Relaxed surfaces of Ca3Ni4Si4 (I-43m)

Miller indices refer to the conventional cell with roughly a = 7.2 Å. A slab's termination, or an adsorbate's site, needn't be the most stable one. Unless it was free, the lattice is the bulk crystal's, which may come from another functional.

A (100) slab (18 Ca, 24 Ni and 24 Si atoms), relaxed in r2SCAN with the first 28 atoms held:
66
Lattice="7.1503 0 0 0 14.3006 0 0 0 25.7455" pbc="T T F"
Ca 0 0 11.085
Ca 3.575 0 11.085
Ca 0 3.575 11.085
Ca 0 7.15 11.085
Ca 3.575 7.15 11.085
Ca 0 10.725 11.085
Ni 4.53 2.621 12.04
Ni 2.621 4.53 12.04
Ni 4.53 9.771 12.04
Ni 2.621 11.68 12.04
Si 2.241 2.241 12.419
Si 4.909 4.909 12.419
Si 2.241 9.391 12.419
Si 4.909 12.06 12.419
Si 5.816 1.334 13.326
Si 1.334 5.816 13.326
Si 5.816 8.485 13.326
Si 1.334 12.966 13.326
Ni 0.954 0.954 13.706
Ni 6.196 6.196 13.706
Ni 0.954 8.105 13.706
Ni 6.196 13.346 13.706
Ca 3.575 0 14.66
Ca 0 3.575 14.66
Ca 3.575 3.575 14.66
Ca 3.575 7.15 14.66
Ca 0 10.725 14.66
Ca 3.575 10.725 14.66
Ca 3.553 3.033 7.563
Ca 3.594 11.262 7.565
Ca 3.576 7.148 7.717
Ni 6.242 0.892 8.728
Ni 0.957 6.315 8.704
Ni 6.197 7.986 8.703
Ni 0.903 13.409 8.729
Si 5.904 5.703 8.833
Si 1.248 8.597 8.834
Si 1.328 1.337 8.863
Si 5.819 12.964 8.864
Si 2.295 4.88 9.665
Si 4.858 9.419 9.664
Si 4.941 2.225 9.829
Si 2.206 12.078 9.829
Ni 2.637 9.799 10.149
Ni 2.637 2.646 10.189
Ni 4.518 4.502 10.152
Ni 4.508 11.654 10.186
Ni 6.205 0.947 15.607
Ni 0.948 6.201 15.602
Ni 6.222 8.08 15.596
Ni 0.928 13.368 15.602
Si 1.257 1.262 16.127
Si 5.895 5.887 16.127
Si 1.28 8.417 16.112
Si 5.869 13.033 16.112
Si 5.029 9.517 16.837
Si 2.12 11.928 16.842
Si 4.881 2.233 16.872
Si 2.27 4.916 16.873
Ni 2.76 9.759 16.983
Ni 4.39 11.687 16.984
Ni 2.657 2.672 17.064
Ni 4.496 4.477 17.062
Ca 3.679 7.202 18.04
Ca 3.469 14.247 18.038
Ca 0.002 3.572 18.076

A (110) slab (18 Ca, 24 Ni and 24 Si atoms), relaxed in r2SCAN:
66
Lattice="7.1503 0 0 0 10.1121 0 0 0 30.1881" pbc="T T F"
Ca 3.628 2.849 7.646
Ca 3.628 7.263 7.646
Si 4.523 0 7.957
Si 1.331 5.056 8.23
Ni 6.31 5.056 8.855
Ni 2.677 0 9.039
Ca 7.078 0 9.218
Si 5.864 3.12 9.845
Si 5.864 6.992 9.845
Ni 4.544 1.351 10.074
Si 2.205 1.89 10.087
Ni 0.986 3.724 10.071
Ni 0.986 6.388 10.071
Si 2.205 8.222 10.087
Ni 4.544 8.761 10.074
Ca 3.62 5.056 10.269
Ni 6.265 5.056 11.396
Ni 2.63 0 11.469
Si 5.029 0 11.86
Si 1.292 5.056 11.993
Ca 7.076 2.412 12.425
Ca 7.076 7.7 12.425
Ca 3.562 2.477 12.619
Ca 3.562 7.635 12.619
Si 4.92 5.056 13.194
Si 1.345 0 13.274
Ni 2.65 5.056 13.743
Ni 6.198 0 13.778
Ca 3.606 0 15.094
Ni 0.935 1.378 15.094
Si 5.828 1.921 15.094
Si 2.225 3.182 15.094
Ni 4.526 3.722 15.094
Ca 7.142 5.056 15.094
Ni 4.526 6.39 15.094
Si 2.225 6.93 15.094
Si 5.828 8.191 15.094
Ni 0.935 8.734 15.094
Ni 6.198 0 16.41
Ni 2.65 5.056 16.445
Si 1.345 0 16.914
Si 4.92 5.056 16.995
Ca 3.562 2.477 17.569
Ca 3.562 7.635 17.569
Ca 7.076 2.412 17.763
Ca 7.076 7.7 17.763
Si 1.292 5.056 18.195
Si 5.029 0 18.328
Ni 2.63 0 18.719
Ni 6.265 5.056 18.792
Ca 3.62 5.056 19.919
Ni 4.544 1.351 20.114
Si 2.205 1.89 20.101
Ni 0.986 3.724 20.117
Ni 0.986 6.388 20.117
Si 2.205 8.222 20.101
Ni 4.544 8.761 20.114
Si 5.864 3.12 20.343
Si 5.864 6.992 20.343
Ca 7.078 0 20.97
Ni 2.677 0 21.149
Ni 6.31 5.056 21.333
Si 1.331 5.056 21.958
Si 4.523 0 22.231
Ca 3.628 2.849 22.542
Ca 3.628 7.263 22.542

A (211) slab (12 Ca, 16 Ni and 16 Si atoms), relaxed in r2SCAN with the first 18 atoms held:
44
Lattice="6.1923 0 0 0 10.1121 0 0 0 26.6964" pbc="T T F"
Si 4.899 1.887 11.519
Si 4.899 8.225 11.519
Ca 2.064 2.528 11.889
Ca 2.064 7.584 11.889
Ni 3.577 0 11.988
Ni 5.641 3.706 12.569
Ni 5.641 6.406 12.569
Ca 0 0 13.348
Ni 1.653 5.056 13.348
Si 3.881 5.056 13.348
Si 2.834 0 14.088
Si 0.77 3.169 14.438
Si 0.77 6.943 14.438
Ca 4.128 2.528 14.808
Ca 4.128 7.584 14.808
Ni 5.641 5.056 14.907
Ni 1.513 1.35 15.488
Ni 1.513 8.762 15.488
Ca 1.987 0 7.548
Si 5.031 0 8.353
Si 2.649 3.036 8.685
Si 2.649 7.076 8.685
Ca 5.96 2.795 8.771
Ca 5.96 7.317 8.771
Ni 1.701 5.056 9.18
Ni 3.615 1.318 9.671
Ni 3.615 8.794 9.671
Si 1.838 0 10.446
Ni 5.827 0 10.479
Ca 3.992 5.056 10.496
Si 0.704 5.056 11.146
Ni 3.729 0 16.22
Si 5.944 0 16.322
Ca 1.967 5.056 16.292
Si 4.922 5.056 16.956
Ni 1.63 0 17.531
Si 2.925 1.82 17.492
Si 2.925 8.292 17.492
Ni 3.495 3.808 18.223
Ni 3.495 6.304 18.223
Ca 0 2.378 18.256
Ca 0 7.734 18.256
Ni 5.828 5.056 18.926
Si 1.837 5.056 19.171

A (411) slab (21 Ca, 28 Ni and 28 Si atoms), relaxed in r2SCAN with the first 28 atoms held:
77
Lattice="10.1121 0 0 -5.056 10.7255 0 0 0 26.6835" pbc="T T F"
Ni 5.056 6.751 11.532
Ca 2.528 0 11.925
Ca 7.584 0 11.925
Ni 3.706 2.702 11.868
Ni 6.406 2.702 11.868
Si 5.056 4.607 12.139
Si -3.169 7.897 12.34
Si 3.169 7.897 12.34
Ni 5.056 9.296 12.432
Si 0 5.816 12.566
Ca 0 2.383 12.768
Ni 5.056 0.793 13.218
Ca 2.528 4.767 13.61
Ca 7.584 4.767 13.61
Ni -1.35 7.468 13.553
Ni 1.35 7.468 13.553
Si 0 9.374 13.824
Si 3.169 1.939 14.026
Si 6.943 1.939 14.026
Ni 5.056 3.338 14.118
Si 5.056 10.583 14.251
Ca 5.056 7.15 14.453
Ni 0 5.56 14.903
Ni 1.35 1.51 15.239
Ni 8.762 1.51 15.239
Ca -2.528 9.534 15.296
Ca 2.528 9.534 15.296
Si 0 3.416 15.509
Si 0 2.015 7.663
Ca 5.056 9.472 7.655
Ca 2.697 1.121 8.515
Ca 7.415 1.121 8.515
Si 0 5.601 8.496
Ni 0 7.792 8.528
Ni -1.205 3.693 8.635
Ni 1.205 3.693 8.635
Si -1.884 8.953 8.936
Si 1.884 8.953 8.936
Ni 0 10.297 9.207
Ca 5.056 3.899 9.274
Si 5.056 7.009 9.281
Ni 0 1.918 9.994
Ca -2.382 6.081 10.085
Ca 2.382 6.081 10.085
Ni -3.714 8.673 10.2
Ni 3.714 8.673 10.2
Si 5.056 10.526 10.449
Si 1.952 3.132 10.623
Si 8.16 3.132 10.623
Si 5.056 1.149 10.763
Ni 0 4.469 10.771
Ca 0 8.382 11.144
Si -1.846 6.678 15.73
Si 1.846 6.678 15.73
Ni 0 8.07 15.761
Si 5.056 4.583 15.946
Ca 5.056 1.161 16.043
Ni 5.056 10.327 16.566
Ni 3.73 6.297 16.808
Ni 6.382 6.297 16.808
Ca 2.522 3.518 17.216
Ca 7.59 3.518 17.216
Si 5.056 8.223 17.157
Ni 0 2.018 17.253
Si 1.804 0.715 17.488
Si 8.308 0.715 17.488
Si 0 9.358 17.65
Ca 0 6.062 18.128
Ni 5.056 4.486 18.236
Ni 3.808 0.448 18.299
Ni 6.304 0.448 18.299
Si 5.056 2.299 18.757
Ni 5.056 6.894 18.895
Si 3.16 5.784 18.999
Si 6.952 5.784 18.999
Ca -2.794 8.816 19.038
Ca 2.794 8.816 19.038

A (310) slab (30 Ca, 40 Ni and 40 Si atoms), relaxed in r2SCAN with the first 36 atoms held:
110
Lattice="11.8574 0 0 4.3118 13.6351 0 0 0 26.3256" pbc="T T F"
Si 8.479 6.217 11.188
Si 10.635 13.035 11.188
Ni 7.331 4.18 11.429
Ni 9.487 10.998 11.429
Si 12.26 5.973 11.459
Si 14.416 12.79 11.459
Ca 5.39 2.045 12.032
Ca 7.546 8.863 12.032
Si 11.728 2.391 12.606
Ni 5.029 4.908 12.636
Si 13.884 9.209 12.606
Ni 7.185 11.726 12.636
Si 3.105 0.418 12.876
Si 5.261 7.235 12.876
Ni 12.648 4.501 13.086
Ni 14.804 11.318 13.086
Ca 8.624 1.023 13.163
Ca 9.702 4.431 13.163
Ni 7.331 6.182 13.24
Ca 10.779 7.84 13.163
Ca 11.857 11.249 13.163
Ni 9.487 13 13.24
Si 3.09 4.172 13.449
Si 5.245 10.99 13.449
Ni 1.941 2.135 13.69
Si 6.87 3.927 13.72
Ni 4.097 8.952 13.69
Si 9.026 10.745 13.72
Ca 0 0 14.293
Ca 2.156 6.818 14.293
Si 6.339 0.346 14.867
Ni 11.497 2.863 14.897
Si 8.495 7.163 14.867
Ni 13.652 9.68 14.897
Si 11.728 5.19 15.137
Si 13.884 12.007 15.137
Ca 6.186 13.008 7.551
Si 10.538 6.598 8.168
Si 12.769 13.373 8.177
Si 1.986 4.488 8.446
Si 4.051 11.228 8.427
Ni 1.76 2.218 8.459
Ca 7.709 5.207 8.516
Ni 3.874 9.014 8.505
Ca 6.403 1.828 8.576
Ca 8.517 8.697 8.559
Ca 10.033 11.9 8.552
Si 13.755 8.149 8.739
Si 11.649 1.354 8.787
Ni 9.406 1.645 8.779
Ni 11.536 8.483 8.768
Ni 6.086 10.272 8.867
Ni 3.924 3.422 8.971
Si 3.617 1.153 9.2
Ni 12.619 6.226 9.181
Si 5.733 7.959 9.187
Ni 14.843 13.045 9.173
Ca 10.911 4.03 9.587
Ca 13.119 10.814 9.664
Si 7.503 11.272 10.22
Si 5.366 4.428 10.274
Ni 8.258 0.106 10.467
Ni 10.405 6.94 10.467
Si 8.5 2.521 10.582
Ca 3.316 6.455 10.629
Si 10.651 9.334 10.584
Ni 6.223 6.526 10.863
Ca 5.404 13.295 10.891
Ni 8.37 13.316 10.857
Ni 10.554 1.376 10.991
Ca 2.177 3.043 10.989
Ni 12.7 8.184 10.99
Ca 4.357 9.823 10.992
Ni 7.249 2.411 15.335
Ca 5.339 5.767 15.341
Ni 9.403 9.238 15.337
Ca 7.491 12.605 15.328
Ca 6.46 9.212 15.444
Ni 1.893 4.147 15.467
Ni 4.043 10.934 15.463
Si 9.59 2.167 15.741
Ca 4.228 2.417 15.689
Si 11.741 9 15.744
Ni 8.405 0.063 15.862
Ni 10.559 6.888 15.857
Si 1.386 1.935 16.054
Si 3.579 8.764 16.104
Ca 8.483 4.791 16.705
Ca 10.576 11.629 16.696
Ni 6.162 0.768 17.136
Si 3.124 5.044 17.137
Si 5.243 11.876 17.128
Ni 8.322 7.608 17.16
Ni 1.978 0.277 17.354
Ni 8.355 1.968 17.549
Ni 4.171 7.137 17.458
Si 6.368 2.999 17.57
Ni 10.518 8.816 17.555
Si 8.495 9.839 17.553
Ca 10.912 0.404 17.76
Ca 11.766 3.924 17.807
Ni 5.251 4.839 17.825
Ca 13.116 7.243 17.756
Ca 13.74 10.732 17.774
Si 4.17 0.04 17.878
Si 6.394 6.744 17.899
Ni 7.375 11.681 17.863
Si 10.242 6.7 18.147
Si 12.355 13.499 18.162
Ca 5.655 9.421 18.788

A (110) slab (9 Ca, 12 Ni and 12 Si atoms), relaxed in r2SCAN with the first 11 atoms held:
33
Lattice="6.1923 0 0 -2.0641 5.8382 0 0 0 28.8383" pbc="T T F"
Ni 1.653 0 12.566
Si 3.881 0 12.566
Ni -0.551 1.559 12.566
Ca 2.064 2.919 12.566
Si -1.294 3.659 12.566
Ni 3.577 5.059 13.916
Si 0.77 1.089 14.453
Ca 4.128 1.46 15.094
Ca 0 4.379 15.094
Si 2.834 4.009 15.735
Ni 1.513 2.14 16.272
Ca 4.077 5.765 7.173
Si 2.891 0.741 7.503
Si -0.265 2.972 7.503
Ni 3.774 2.795 7.729
Ni 1.377 4.49 7.729
Ni 1.498 2.119 8.742
Si 2.877 4.069 9.362
Ca 4.138 1.433 10.041
Ca -0.028 4.379 10.041
Si 0.774 1.094 10.649
Ni 3.592 5.08 11.258
Si 2.872 0.733 17.645
Ni 3.713 2.889 17.607
Si -0.266 2.952 17.645
Ni 1.486 4.463 17.607
Ca 0.003 0.005 17.685
Ni 1.528 2.161 18.848
Si 2.802 3.963 19.459
Ca 3.905 1.39 20.482
Ca 0.009 4.145 20.482
Si 0.766 1.084 20.618
Ni 3.669 5.189 20.949

A (310) slab (15 Ca, 20 Ni and 20 Si atoms), relaxed in r2SCAN with the first 19 atoms held:
55
Lattice="7.1503 0 0 -3.5752 11.3056 0 0 0 25.7523" pbc="T T F"
Si 4.909 3.105 10.886
Ca 0 9.045 11.459
Si 1.334 3.678 12.032
Ni 4.53 7.837 12.063
Si 2.241 7.357 12.303
Ni -0.954 3.919 12.513
Ca 0 1.131 12.589
Ca 3.575 1.131 12.589
Ni 2.621 9.648 12.666
Si -1.334 6.21 12.876
Ni 0.954 5.73 13.116
Si -2.241 9.888 13.147
Ca 3.575 4.522 13.72
Ni 0.954 3.315 14.324
Si 1.334 10.462 14.293
Si 5.816 2.834 14.564
Ni -0.954 10.702 14.774
Ca 0 7.914 14.851
Ca 3.575 7.914 14.851
Si 4.818 1.276 7.608
Si -1.321 5.052 7.885
Ni 0.894 5.472 7.923
Ca 3.42 10.287 7.946
Ca -0.143 10.017 8.017
Ni 2.728 1.656 8.212
Si 2.352 3.88 8.174
Ni -0.876 7.224 8.402
Ni 4.531 3.368 8.619
Si 1.397 7.565 8.622
Ca 0.011 2.417 9.009
Si -2.26 8.294 9.705
Ni 4.541 1.037 9.904
Si 2.161 0.548 10.02
Ca 3.567 5.73 10.065
Ni 2.631 8.48 10.294
Ni 2.656 2.845 10.423
Ca 0.031 5.678 10.418
Si 2.249 10.733 10.626
Ni -2.646 10.236 10.879
Ni -0.934 5.085 14.901
Si 2.191 1.707 15.171
Ni 4.553 1.204 15.293
Si 1.281 5.295 15.53
Ca 3.595 11.152 16.123
Si 4.956 5.916 16.581
Ni 0.979 10.133 16.59
Ni 2.659 6.337 16.907
Ni 2.732 0.579 16.983
Si -1.215 9.657 16.964
Ca -0.117 3.119 17.212
Ca 3.438 3.498 17.232
Ni 4.556 8.013 17.321
Si 2.376 8.573 17.399
Si 4.831 0.917 17.591
Ca 0.042 7.045 18.2

A (321) slab (18 Ca, 24 Ni and 24 Si atoms), relaxed in r2SCAN with the first 26 atoms held:
66
Lattice="6.1923 0 0 -2.0641 15.4464 0 0 0 27.4415" pbc="T T F"
Si 4.899 0.544 11.803
Ni 3.577 10.299 11.777
Ni 1.513 14.049 11.907
Si 0.77 3.722 12.059
Ca 2.064 1.103 12.287
Ni -0.411 8.827 12.287
Si 1.817 8.827 12.287
Si 4.899 6.768 13.001
Ni 5.641 2.132 13.178
Ca 2.064 6.068 13.243
Ca 4.128 13.791 13.243
Ni -0.551 4.783 13.688
Si -1.294 10.474 13.714
Ni 3.577 8.532 13.818
Si 0.77 13.652 13.97
Ni 1.653 3.31 14.198
Si 3.881 3.31 14.198
Ca 2.064 11.033 14.198
Si 0.77 1.251 14.912
Ni -0.551 12.062 15.089
Ca 4.128 0.552 15.154
Ca 0 8.275 15.154
Si 0.77 4.957 15.625
Ni -0.551 14.713 15.599
Ni 5.641 3.015 15.729
Si 2.834 8.135 15.881
Ca -0.005 15.001 7.542
Si 0.783 11.749 8.11
Ca 3.954 11.998 8.196
Si 3.026 14.813 8.322
Ni -0.419 9.982 8.413
Si 2.655 2.223 9.221
Ca 2.052 9.09 9.211
Ca -0.214 1.995 9.264
Ni 1.619 13.324 9.397
Ni 3.653 0.384 9.891
Si 2.662 6.117 10.034
Ni 1.715 4.08 10.12
Ca -0.241 6.417 10.107
Si 4.88 9.21 10.192
Si -0.199 14.373 10.381
Ni 3.798 14.361 10.423
Si 2.897 12.298 11.049
Ni 3.579 7.65 11.335
Ca 0.039 11.568 11.252
Ca 4.032 3.822 11.399
Ca 4.135 5.465 16.13
Ni 1.658 13.238 16.073
Si 3.875 13.217 16.167
Si 0.825 11.21 16.932
Ca 1.927 2.731 17.1
Ni 1.486 6.533 17.107
Ni 1.379 9.123 17.3
Ni -0.45 12.989 17.36
Ca 4.119 10.449 17.526
Si 4.878 2.607 17.733
Si 0.835 14.791 17.65
Ni 3.756 7.498 17.847
Si -0.279 7.759 17.993
Ca 4.1 15.185 18.515
Ni 3.461 1.143 18.761
Si 2.879 5.632 18.756
Ni 3.436 3.578 19.224
Ca -0.083 5.012 19.328
Ni 5.784 2.243 19.673
Si 1.786 2.168 19.929

A (510) slab (24 Ca, 32 Ni and 32 Si atoms), relaxed in r2SCAN with the first 32 atoms held:
88
Lattice="7.1503 0 0 -3.5752 18.2298 0 0 0 26.2383" pbc="T T F"
Si 1.334 15.07 11.184
Ni 2.621 9.067 11.295
Si 2.241 11.386 11.371
Ca 0 6.31 11.717
Ca 3.575 6.31 11.717
Ni 4.53 10.939 11.669
Ni 4.53 1.681 11.764
Si 2.241 1.234 12.062
Ni 2.621 3.553 12.139
Si -2.241 15.781 12.25
Ca 0 9.816 12.418
Si 4.909 3.851 12.586
Ni 2.621 16.079 12.697
Si 5.816 0.168 12.774
Ca 0 13.322 13.119
Ca 3.575 13.322 13.119
Ni -2.621 17.951 13.072
Ni 4.53 8.693 13.167
Si 2.241 8.246 13.465
Ni 2.621 10.565 13.541
Si 1.334 4.562 13.652
Ca 0 16.827 13.82
Si 4.909 10.863 13.988
Ni 6.196 4.86 14.1
Si -1.334 7.179 14.176
Ca 0 2.103 14.521
Ca 3.575 2.103 14.521
Ni 0.954 6.732 14.474
Ni -2.621 15.704 14.569
Si 2.241 15.257 14.867
Ni 2.621 17.576 14.943
Si 1.334 11.574 15.055
Ca 0.02 18.192 7.005
Si 2.357 16.595 7.923
Ni -2.605 17.164 7.914
Si 1.247 12.926 8.132
Ni 6.216 0.579 8.229
Ca 3.603 6.768 8.304
Si -1.204 15.574 8.389
Si 1.258 1.103 8.469
Ni -0.853 13.347 8.69
Ca -0.133 10.407 8.823
Ca 3.469 10.811 8.784
Ni 0.966 15.106 8.875
Si 4.823 1.834 9.336
Si 5.927 5.332 9.285
Ni 0.955 5.894 9.269
Ca 3.606 14.213 9.446
Ni -0.931 7.615 9.481
Si 1.351 8.063 9.742
Ni 2.649 2.058 9.938
Si 2.334 4.318 9.858
Ni 4.521 3.914 10.29
Ca -0.006 17.524 10.317
Ni 0.984 12.911 10.439
Ca 3.578 17.57 10.423
Si -1.396 12.441 10.623
Si 4.848 8.827 10.718
Ni -0.912 14.768 10.745
Ca -0.001 2.844 10.805
Ca 3.583 5.612 15.212
Ni -0.913 11.888 15.484
Si -2.305 17.801 15.504
Si -1.404 14.199 15.608
Ca 3.586 9.084 15.818
Ni 0.978 13.742 15.8
Ni 0.944 4.493 15.954
Ca 0.007 9.069 16.18
Ni -0.925 6.335 16.309
Si 5.886 4.094 16.405
Si 4.924 0.35 16.499
Ni 2.65 0.763 16.733
Ca 3.594 12.411 16.813
Si 2.284 3.005 16.948
Si 1.303 6.546 16.894
Ni 4.5 2.536 17.048
Ni 0.952 11.561 17.332
Ca -0.116 16.234 17.408
Ni -0.855 13.33 17.548
Ca 3.483 15.813 17.457
Si 5 7.491 17.801
Si -1.211 11.124 17.863
Ca -0.006 1.589 17.955
Ni 2.739 7.768 17.982
Si 1.248 13.716 18.109
Ni 4.46 9.603 18.281
Si 2.246 9.975 18.276
Ca 3.642 5.024 18.568

A (510) slab (24 Ca, 32 Ni and 32 Si atoms), relaxed in r2SCAN with the first 33 atoms held:
88
Lattice="7.1503 0 0 -3.5752 18.2298 0 0 0 26.1907" pbc="T T F"
Ca 0 2.805 11.016
Si 1.334 15.07 11.184
Ni 2.621 9.067 11.295
Si 2.241 11.386 11.371
Ca 0 6.31 11.717
Ca 3.575 6.31 11.717
Ni 4.53 10.939 11.669
Ni 4.53 1.681 11.764
Si 2.241 1.234 12.062
Ni 2.621 3.553 12.139
Si -2.241 15.781 12.25
Ca 0 9.816 12.418
Si 4.909 3.851 12.586
Ni 2.621 16.079 12.697
Si 5.816 0.168 12.774
Ca 0 13.322 13.119
Ca 3.575 13.322 13.119
Ni -2.621 17.951 13.072
Ni 4.53 8.693 13.167
Si 2.241 8.246 13.465
Ni 2.621 10.565 13.541
Si 1.334 4.562 13.652
Ca 0 16.827 13.82
Si 4.909 10.863 13.988
Ni 6.196 4.86 14.1
Si -1.334 7.179 14.176
Ca 0 2.103 14.521
Ca 3.575 2.103 14.521
Ni 0.954 6.732 14.474
Ni -2.621 15.704 14.569
Si 2.241 15.257 14.867
Ni 2.621 17.576 14.943
Si 1.334 11.574 15.055
Ca 0.059 18.111 6.981
Ca -0.03 3.439 7.655
Si 2.37 16.579 7.912
Ni -2.603 17.108 7.91
Ni 6.253 0.609 8.147
Si 1.272 12.93 8.129
Ca 3.561 6.833 8.286
Si -1.194 15.534 8.405
Si 1.34 1.005 8.459
Ni -0.835 13.326 8.69
Ca -0.111 10.413 8.813
Ca 3.477 10.811 8.782
Ni 0.979 15.114 8.871
Ni 0.918 5.875 9.19
Si 4.847 1.823 9.324
Si 5.84 5.423 9.302
Ni -0.926 7.658 9.508
Ca 3.611 14.194 9.463
Si 1.345 8.067 9.737
Si 2.31 4.318 9.836
Ni 2.646 2.067 9.91
Ni 4.52 3.895 10.261
Ca -0.029 17.524 10.321
Ni 0.985 12.912 10.44
Ca 3.556 17.548 10.417
Si -1.388 12.43 10.625
Si 4.845 8.842 10.74
Ni -0.911 14.765 10.744
Ca 3.586 5.573 15.446
Ni -0.909 11.891 15.475
Si -2.302 17.815 15.524
Si -1.403 14.202 15.61
Ca 3.569 9.071 15.824
Ni 0.973 13.745 15.798
Ni 0.947 4.486 15.939
Ca -0.01 9.069 16.2
Ni -0.92 6.345 16.277
Si 5.912 4.094 16.387
Si 4.936 0.355 16.498
Ni 2.646 0.801 16.756
Ca 3.595 12.417 16.797
Si 1.27 6.557 16.879
Ni 4.533 2.519 16.969
Si 2.355 3.079 16.951
Ni 0.961 11.56 17.337
Ca -0.132 16.245 17.41
Ni -0.857 13.323 17.548
Ca 3.477 15.824 17.455
Si 4.924 7.395 17.772
Si -1.22 11.116 17.851
Ca 0.024 1.676 17.964
Ni 2.697 7.792 17.951
Si 1.245 13.719 18.104
Ni 4.485 9.555 18.278
Si 2.259 9.982 18.28

A (510) slab (24 Ca, 32 Ni and 32 Si atoms), relaxed in r2SCAN with the first 35 atoms held:
88
Lattice="7.1503 0 0 -3.5752 18.2298 0 0 0 26.8919" pbc="T T F"
Si 2.241 15.257 11.361
Ni 2.621 17.576 11.438
Si 1.334 11.574 11.549
Ca 3.575 5.609 11.717
Si -2.241 17.874 11.885
Ni -0.954 11.872 11.996
Si -1.334 14.191 12.072
Ca 0 9.115 12.418
Ca 3.575 9.115 12.418
Ni 0.954 13.744 12.37
Ni 0.954 4.486 12.466
Si 5.816 4.039 12.764
Ni -0.954 6.358 12.84
Si 4.909 0.356 12.951
Ca 3.575 12.621 13.119
Si 1.334 6.656 13.287
Ni 2.621 0.654 13.398
Si 2.241 2.972 13.475
Ni 4.53 2.525 13.773
Ca 0 16.126 13.82
Ca 3.575 16.126 13.82
Ni 0.954 11.498 13.868
Si -1.334 11.051 14.166
Ni -0.954 13.369 14.242
Si 4.909 7.367 14.354
Ca 0 1.402 14.521
Si 1.334 13.667 14.689
Ni 2.621 7.665 14.801
Si 2.241 9.984 14.877
Ca 0 4.908 15.223
Ca 3.575 4.908 15.223
Ni 4.53 9.537 15.175
Ni 4.53 0.279 15.27
Ni 2.621 2.151 15.645
Si -1.334 18.062 15.568
Ca 0.053 2.437 7.53
Ca 0.021 6.171 8.103
Ca 3.597 6.278 8.24
Si 2.392 1.148 8.639
Ni 4.566 1.683 8.612
Ni 2.686 3.426 8.788
Si -2.291 15.727 8.842
Si 5.007 3.856 9.004
Ca 0.011 9.788 8.965
Si 5.939 0.086 9.134
Ni 2.742 16.108 9.39
Ca -0.025 13.634 9.52
Ca 3.505 13.202 9.551
Ni -2.595 17.912 9.573
Si 2.231 8.194 9.921
Ni 4.496 8.664 9.854
Si 1.337 4.539 10.117
Ni 2.657 10.434 10.232
Ca 0.033 16.995 10.204
Si 4.917 10.846 10.458
Ni -0.916 4.869 10.633
Si -1.29 7.142 10.607
Ca -0.03 2.092 10.998
Ni 0.937 6.668 10.983
Ca 3.623 2.205 11.087
Ni -2.581 15.724 11.148
Si -2.238 14.335 15.767
Si 4.873 2.391 16.177
Ca 0.009 8.331 16.202
Ni 2.666 14.69 16.174
Si 2.176 17.01 16.308
Ca -0.001 11.878 16.528
Ni -2.605 16.534 16.478
Ni 4.494 7.315 16.615
Ca 3.566 11.864 16.921
Ni 2.648 9.14 16.982
Si 2.341 6.861 17.105
Si 1.405 3.248 17.179
Ni 6.266 3.567 17.368
Ca 0.019 15.282 17.508
Ni 0.849 5.382 17.645
Si 5.77 5.777 17.609
Si 4.838 9.354 17.592
Ca -0.119 0.86 18.037
Ni -2.605 14.385 18.042
Ca 3.454 0.59 18.168
Ni 2.736 16.135 18.242
Si 1.343 10.2 18.478
Si 2.353 13.934 18.533
Ni -0.885 10.608 18.652
Si -2.321 16.582 18.779
Ni 0.915 12.368 18.979
Si -1.309 12.807 18.976

A (431) slab (24 Ca, 32 Ni and 32 Si atoms), relaxed in r2SCAN with the first 33 atoms held:
88
Lattice="6.1923 0 0 2.0641 21.0499 0 0 0 25.9942" pbc="T T F"
Ni 1.653 2.429 11.194
Si 3.881 2.429 11.194
Ca 4.128 12.954 11.194
Ni 3.577 7.664 11.289
Si 4.899 9.607 11.361
Ni 3.577 16.731 11.473
Si 0.77 0.314 11.717
Ca 2.064 10.12 11.895
Si 6.963 12.749 11.905
Ca 6.192 20.645 11.895
Ni 3.577 19.324 12.221
Ca 6.192 7.287 12.596
Si 1.817 17.811 12.596
Ni 5.781 17.811 12.596
Ni 5.641 1.997 12.691
Si 0.77 3.94 12.764
Ni 5.641 11.063 12.875
Si 4.899 15.696 13.119
Ca 4.128 4.453 13.297
Si 2.834 7.081 13.307
Ca 2.064 14.978 13.297
Ni 5.641 13.657 13.624
Ca 2.064 1.619 13.998
Ni 1.653 12.144 13.998
Si 3.881 12.144 13.998
Ni 3.577 17.379 14.093
Si 4.899 19.322 14.166
Ni 1.513 5.396 14.277
Si 6.963 10.029 14.521
Si 4.899 1.414 14.709
Ca 4.128 9.311 14.699
Ca 2.064 19.836 14.699
Ni 1.513 7.99 15.026
Ca 4.113 16.356 7.422
Si 6.861 17.293 7.562
Ca 6.774 6.151 7.746
Si 4.637 8.364 7.796
Ni 7.587 15.377 8.22
Ca 3.933 3.466 8.411
Si 5.949 13.858 8.372
Ni 3.794 13.661 8.634
Ni 5.832 18.986 8.609
Si 6.802 21.001 8.725
Ca 6.142 10.849 8.755
Ca 1.848 0.324 8.86
Ni 3.481 6.868 8.85
Si 2.916 11.597 8.929
Si 0.767 3.128 9.086
Ni 3.565 9.546 9.439
Si 1.78 8.108 9.69
Ni 5.747 8.063 9.839
Ni 1.526 13.255 9.788
Ca 2.057 18.554 9.783
Si 2.875 15.282 9.916
Ni 5.642 1.409 10.078
Si 4.928 5.923 10.257
Ca 6.193 15.773 10.54
Si 4.877 18.417 10.503
Ca 2.063 5.297 10.696
Ni 5.643 3.928 10.839
Ni 3.732 6.45 15.358
Si 5.939 6.456 15.419
Ni 5.69 11.749 15.367
Ca 6.105 17.028 15.429
Si 7.022 13.642 15.588
Ni 5.648 20.788 15.652
Si 2.845 4.344 15.87
Si 2.853 16.831 16.071
Ni 3.528 2.316 16.36
Ca 6.264 3.626 16.354
Ca 4.216 14.049 16.506
Ni 1.592 6.067 16.657
Ni 5.723 0.828 16.781
Si 1.742 0.845 16.89
Ni 7.613 15.258 16.945
Si 2.875 7.839 17.048
Ca 1.864 11.287 17.119
Si 4.934 11.039 17.3
Si 7.015 19.74 17.458
Ni 7.627 17.654 17.636
Ca 6.146 8.216 17.799
Ni 3.597 0.373 17.977
Ni 3.755 16.308 17.979
Ni 3.728 9.472 18.113
Ca 4.059 19.033 18.108
Si 5.964 16.22 18.208
Si 4.66 2.23 18.368
Ca 3.578 5.133 18.499
